Crystal record: CsNaZnS2 (I-4m2)

This crystal was built from CsNaHgTe2 (I-4m2; itself a constructed crystal) by replacing Te by S, then replacing Hg by Zn.

Structure relaxed by r2SCAN in our DFT code. Relaxed separately: the hybrid HSE06 (our DFT code), PBEsol (VASP) and LDA+U (our DFT code; an effective U of 7.5 eV on Zn d (orthogonalised atomic orbitals)).

Computing times, on virtual CPUs of a shared AMD EPYC server
Method | k-points | One run
r2SCAN (our DFT code) | 6×6×6 | 31 s on 1 CPU
PBEsol (VASP) | 6×6×6 | not given
LDA+U (our DFT code) | 6×6×6 | 9.8 s on 1 CPU
TPSS (VASP) | 6×6×6 | not given
PBEsol0 (VASP) | 4×4×4 | not given
HSE06 (our DFT code) | 4×4×4 | 42 s on 1 CPU
One run is the wall time to compute the 5-atom cell from scratch, at fixed geometry with those k-points, plus any analysis of its bands, orbitals and charges, which differs between methods. Semilocal runs correct the energies, forces and stresses of PBEsol0 (VASP) and HSE06 (our DFT code) for a coarse k-mesh, and a single run's time leaves them out.

The formation energy's elemental references include the S8 molecule. The HSE06 k-mesh is coarse, which can put its gap about 0.05 eV off.

The crystal is tetragonal (I-4m2). Its primitive cell in POSCAR format:
CsNaZnS2
1.0
0 -4.259 0
-4.259 0 0
2.1295 -2.1295 -7.0962
Na S Cs Zn
1 2 1 1
Direct
0.25 0.25 0.5
0.3462 0.6538 0.3076
0.6538 0.3462 0.6924
0 0 0
0.75 0.75 0.5

Band gap (eV): r2SCAN gives 2.52, HSE06 gives 3.04, PBEsol gives 1.97, LDA+U gives 2.07
Formation energy (eV/atom): r2SCAN gives −1.148, HSE06 gives −1.054, PBEsol gives −0.946
Volume per atom (Å³): r2SCAN gives 25.74, HSE06 gives 26.15, PBEsol gives 24.82, LDA+U gives 23.58
Mean static permittivity: r2SCAN gives 14.4, PBEsol gives 14.9, LDA+U gives 12.2
Bulk modulus (GPa): HSE06 gives 26, PBEsol gives 28, LDA+U gives 33
Harmonic-mean electron mass (m_e): r2SCAN gives 0.282, HSE06 gives 0.268, PBEsol gives 0.245, LDA+U gives 0.239
Harmonic-mean hole mass (m_e): HSE06 gives 0.96, PBEsol gives 0.82, LDA+U gives 0.74

In r2SCAN the gap is direct; the valence edge is mainly S p; the conduction edge is mainly Zn s, Cs s and S s. The cohesive energies that follow leave out zero-point motion and spin-orbit coupling. Auxiliary-field quantum Monte Carlo (AFQMC, in our DFT code with VASP) gives a cohesive energy of 3.00 ± 0.09 eV/atom at the r2SCAN geometry, while PBEsol gives 2.99, r2SCAN gives 2.95, Hartree-Fock gives 1.90 and the RPA on Hartree-Fock's orbitals gives 2.77.

At 0 K, r2SCAN finds no imaginary vibration at the zone centre.